Relaxed structures from a DFT study of HBr adsorbed on hydroxylated rutile SnO2(110), with 4.7 terminal OH and 4.7 bridging OH per nm²

They can include metastable forms and reference structures, such as a clean host or a free molecule. Learned potentials proposed many of the starting structures, and made any amorphous part.

A slab (BrH25O108Sn48), relaxed in r2SCAN+rVV10 with the first 90 atoms held:
182
Lattice="11.7086 0 0 4.0184 10.9974 0 0 0 32" pbc="T T F"
H 0.828 0.143 5.003
H 3.453 1.976 5.006
H 6.062 3.806 5
H 8.692 5.643 5.003
H 11.317 7.475 5.007
H 13.927 9.304 5.001
O 2.922 1.295 5.444
O 5.537 3.125 5.444
O 8.164 4.962 5.444
O 10.786 6.794 5.445
O 13.402 8.622 5.445
O 4.319 10.459 5.444
H 6.565 1.755 5.693
H 9.187 3.588 5.692
H 11.807 5.422 5.694
H 2.718 7.256 5.695
H 5.341 9.089 5.694
H 7.963 10.921 5.693
O 7.095 1.01 6.107
O 9.716 2.843 6.107
O 12.337 4.676 6.109
O 3.249 6.51 6.108
O 5.871 8.343 6.108
O 8.492 10.176 6.108
O 9.669 0.12 7.24
O 12.29 1.953 7.241
O 3.202 3.786 7.242
O 5.824 5.619 7.24
O 8.445 7.452 7.241
O 11.066 9.284 7.242
Sn 2.659 1.777 7.392
Sn 5.279 3.61 7.392
Sn 7.901 5.443 7.391
Sn 10.522 7.275 7.392
Sn 13.143 9.109 7.392
Sn 4.056 10.942 7.392
Sn 8.5 1.793 7.465
Sn 11.122 3.626 7.466
Sn 2.034 5.459 7.466
Sn 4.655 7.292 7.465
Sn 7.277 9.125 7.465
Sn 9.898 10.958 7.466
O 4.719 1.633 7.638
O 7.339 3.466 7.635
O 9.961 5.299 7.638
O 12.582 7.132 7.638
O 3.494 8.965 7.635
O 6.116 10.798 7.637
O 7.262 0.776 8.745
O 9.883 2.609 8.745
O 12.504 4.442 8.746
O 3.417 6.274 8.745
O 6.038 8.107 8.745
O 8.659 9.94 8.746
O 11.658 0.071 9.449
O 2.571 1.904 9.449
O 5.192 3.738 9.449
O 7.813 5.571 9.449
O 10.434 7.403 9.45
O 13.056 9.236 9.45
Sn 1.314 0.911 10.747
O 5.114 1.058 10.712
Sn 3.936 2.744 10.747
O 7.735 2.891 10.712
Sn 6.556 4.577 10.747
O 10.356 4.724 10.713
Sn 9.178 6.41 10.747
O 12.977 6.557 10.713
Sn 11.799 8.243 10.747
O 3.89 8.39 10.713
Sn 14.42 10.076 10.748
O 6.511 10.223 10.714
Sn 7.173 0.904 10.802
Sn 9.794 2.737 10.802
Sn 12.415 4.57 10.802
Sn 3.328 6.403 10.802
Sn 5.949 8.236 10.802
Sn 8.57 10.069 10.803
O 9.226 0.759 10.857
O 11.847 2.592 10.857
O 2.76 4.425 10.857
O 5.381 6.258 10.858
O 8.002 8.091 10.858
O 10.623 9.924 10.857
O 2.657 1.782 12.054
O 5.278 3.615 12.054
O 7.899 5.448 12.054
O 10.52 7.28 12.055
O 13.141 9.114 12.055
O 4.054 10.947 12.054
O 7.122 0.976 12.847
O 9.745 2.809 12.847
O 12.365 4.641 12.848
O 3.278 6.474 12.848
O 5.899 8.307 12.847
O 8.52 10.14 12.848
O 9.641 0.164 14.044
O 12.263 1.997 14.044
O 3.176 3.83 14.043
O 5.796 5.662 14.045
O 8.418 7.496 14.044
O 11.039 9.329 14.044
Sn 11.694 0.019 14.099
Sn 2.607 1.852 14.099
Sn 5.228 3.684 14.099
Sn 7.85 5.518 14.099
Sn 10.471 7.35 14.1
Sn 13.092 9.183 14.101
Sn 5.845 0.012 14.154
O 4.667 1.698 14.189
Sn 8.466 1.845 14.152
O 7.287 3.531 14.19
Sn 11.088 3.679 14.157
O 9.909 5.364 14.189
Sn 13.708 5.51 14.154
O 12.53 7.196 14.19
Sn 4.62 7.344 14.154
O 3.442 9.03 14.188
Sn 7.242 9.177 14.154
O 6.063 10.862 14.189
O 5.988 8.18 15.45
O 7.21 0.85 15.451
O 9.831 2.681 15.45
O 12.454 4.518 15.455
O 3.364 6.347 15.452
O 8.608 10.014 15.452
O 11.605 0.146 16.154
O 2.518 1.979 16.154
O 5.14 3.808 16.157
O 7.763 5.644 16.154
O 10.386 7.477 16.157
O 13.002 9.308 16.157
O 5.062 1.119 17.265
O 7.684 2.951 17.265
O 10.303 4.783 17.257
O 12.93 6.617 17.278
O 3.839 8.452 17.25
O 6.461 10.283 17.261
Sn 1.28 0.957 17.433
Sn 3.9 2.791 17.435
Sn 6.525 4.625 17.431
Sn 9.145 6.458 17.434
Sn 11.766 8.29 17.441
Sn 14.387 10.123 17.435
Sn 7.123 0.974 17.507
Sn 9.745 2.807 17.506
Sn 12.365 4.64 17.515
Sn 3.28 6.476 17.508
Sn 5.898 8.306 17.506
Sn 8.519 10.139 17.509
O 9.199 0.799 17.662
O 11.821 2.631 17.657
O 2.736 4.468 17.67
O 5.357 6.296 17.654
O 7.976 8.131 17.66
O 10.597 9.964 17.663
O 2.685 1.738 18.788
O 5.314 3.57 18.796
O 7.929 5.407 18.792
O 10.55 7.237 18.795
O 13.173 9.074 18.796
O 4.085 10.902 18.792
H 3.215 0.996 19.208
H 5.849 2.817 19.199
H 8.459 4.661 19.205
H 11.078 6.485 19.205
H 13.703 8.331 19.213
H 4.618 10.154 19.2
O 6.856 1.463 19.456
O 9.487 3.29 19.456
O 12.062 5.105 19.459
O 3.064 7.002 19.451
O 5.627 8.784 19.453
O 8.261 10.622 19.457
H 6.32 0.788 19.896
H 8.958 2.61 19.898
H 11.5 4.427 19.864
H 5.066 8.112 19.869
H 7.737 9.941 19.902
H 2.687 6.282 19.975
Br 3.659 4.091 21.389
H 2.8 4.152 22.52

A slab (BrH25O108Sn48), relaxed in r2SCAN+rVV10 with the first 90 atoms held:
182
Lattice="11.7086 0 0 4.0184 10.9974 0 0 0 32" pbc="T T F"
H 0.828 0.143 5.003
H 3.453 1.976 5.006
H 6.062 3.806 5
H 8.692 5.643 5.003
H 11.317 7.475 5.007
H 13.927 9.304 5.001
O 2.922 1.295 5.444
O 5.537 3.125 5.444
O 8.164 4.962 5.444
O 10.786 6.794 5.445
O 13.402 8.622 5.445
O 4.319 10.459 5.444
H 6.565 1.755 5.693
H 9.187 3.588 5.692
H 11.807 5.422 5.694
H 2.718 7.256 5.695
H 5.341 9.089 5.694
H 7.963 10.921 5.693
O 7.095 1.01 6.107
O 9.716 2.843 6.107
O 12.337 4.676 6.109
O 3.249 6.51 6.108
O 5.871 8.343 6.108
O 8.492 10.176 6.108
O 9.669 0.12 7.24
O 12.29 1.953 7.241
O 3.202 3.786 7.242
O 5.824 5.619 7.24
O 8.445 7.452 7.241
O 11.066 9.284 7.242
Sn 2.659 1.777 7.392
Sn 5.279 3.61 7.392
Sn 7.901 5.443 7.391
Sn 10.522 7.275 7.392
Sn 13.143 9.109 7.392
Sn 4.056 10.942 7.392
Sn 8.5 1.793 7.465
Sn 11.122 3.626 7.466
Sn 2.034 5.459 7.466
Sn 4.655 7.292 7.465
Sn 7.277 9.125 7.465
Sn 9.898 10.958 7.466
O 4.719 1.633 7.638
O 7.339 3.466 7.635
O 9.961 5.299 7.638
O 12.582 7.132 7.638
O 3.494 8.965 7.635
O 6.116 10.798 7.637
O 7.262 0.776 8.745
O 9.883 2.609 8.745
O 12.504 4.442 8.746
O 3.417 6.274 8.745
O 6.038 8.107 8.745
O 8.659 9.94 8.746
O 11.658 0.071 9.449
O 2.571 1.904 9.449
O 5.192 3.738 9.449
O 7.813 5.571 9.449
O 10.434 7.403 9.45
O 13.056 9.236 9.45
Sn 1.314 0.911 10.747
O 5.114 1.058 10.712
Sn 3.936 2.744 10.747
O 7.735 2.891 10.712
Sn 6.556 4.577 10.747
O 10.356 4.724 10.713
Sn 9.178 6.41 10.747
O 12.977 6.557 10.713
Sn 11.799 8.243 10.747
O 3.89 8.39 10.713
Sn 14.42 10.076 10.748
O 6.511 10.223 10.714
Sn 7.173 0.904 10.802
Sn 9.794 2.737 10.802
Sn 12.415 4.57 10.802
Sn 3.328 6.403 10.802
Sn 5.949 8.236 10.802
Sn 8.57 10.069 10.803
O 9.226 0.759 10.857
O 11.847 2.592 10.857
O 2.76 4.425 10.857
O 5.381 6.258 10.858
O 8.002 8.091 10.858
O 10.623 9.924 10.857
O 2.657 1.782 12.054
O 5.278 3.615 12.054
O 7.899 5.448 12.054
O 10.52 7.28 12.055
O 13.141 9.114 12.055
O 4.054 10.947 12.054
O 7.128 0.973 12.844
O 12.364 4.632 12.849
O 3.281 6.47 12.847
O 5.9 8.302 12.847
O 8.522 10.134 12.844
O 9.753 2.805 12.852
O 9.644 0.164 14.046
O 11.04 9.329 14.048
Sn 5.847 0.011 14.141
Sn 11.697 0.015 14.102
Sn 2.609 1.85 14.102
Sn 8.474 1.846 14.146
O 12.262 1.995 14.064
Sn 5.233 3.681 14.106
O 3.18 3.825 14.058
Sn 7.85 5.512 14.104
O 5.799 5.66 14.054
Sn 10.473 7.346 14.096
O 8.416 7.493 14.058
Sn 7.24 9.175 14.149
Sn 13.095 9.181 14.099
O 4.67 1.694 14.185
O 7.29 3.526 14.187
Sn 11.082 3.676 14.174
O 9.907 5.361 14.18
Sn 13.709 5.508 14.151
O 12.532 7.196 14.184
Sn 4.623 7.342 14.159
O 3.445 9.028 14.182
O 6.064 10.862 14.184
O 7.204 0.872 15.443
O 12.453 4.516 15.447
O 3.368 6.344 15.446
O 8.595 10.041 15.442
O 9.8 2.689 15.478
O 5.985 8.198 15.451
O 10.392 7.458 16.143
O 11.615 0.13 16.16
O 2.551 1.945 16.165
O 5.178 3.771 16.169
O 7.774 5.594 16.164
O 13.014 9.314 16.152
O 10.306 4.777 17.232
O 12.939 6.612 17.246
O 3.841 8.444 17.259
O 6.481 10.289 17.304
Sn 1.284 0.954 17.44
O 5.099 1.124 17.352
Sn 3.906 2.793 17.448
Sn 9.156 6.45 17.426
Sn 11.781 8.27 17.419
Sn 14.397 10.11 17.445
Sn 7.144 0.926 17.483
O 7.662 2.906 17.466
Sn 6.522 4.627 17.471
Sn 12.362 4.64 17.506
Sn 3.288 6.46 17.506
Sn 5.901 8.307 17.514
Sn 8.529 10.123 17.49
O 11.834 2.624 17.63
Sn 9.754 2.806 17.556
O 2.718 4.457 17.622
O 5.365 6.314 17.617
O 7.984 8.128 17.634
O 10.601 9.934 17.561
O 9.201 0.79 17.68
O 2.685 1.75 18.807
O 5.195 3.726 18.768
O 7.917 5.467 18.795
O 10.56 7.238 18.779
O 13.171 9.061 18.786
O 4.092 10.899 18.796
H 11.093 6.49 19.197
H 13.697 8.318 19.208
H 4.622 10.154 19.216
H 3.202 1.038 19.258
H 8.405 4.776 19.31
O 12.085 5.127 19.443
O 3.032 6.948 19.448
O 9.687 3.368 19.48
O 5.641 8.785 19.457
O 8.422 10.585 19.469
O 6.895 0.728 19.578
H 6.035 0.26 19.749
H 5.567 3.476 19.676
H 11.498 4.468 19.851
H 2.537 6.262 19.916
H 5.126 8.099 19.907
H 8.009 9.883 19.989
H 9.118 2.856 20.075
H 6.912 1.554 20.182
Br 6.833 3.215 21.287
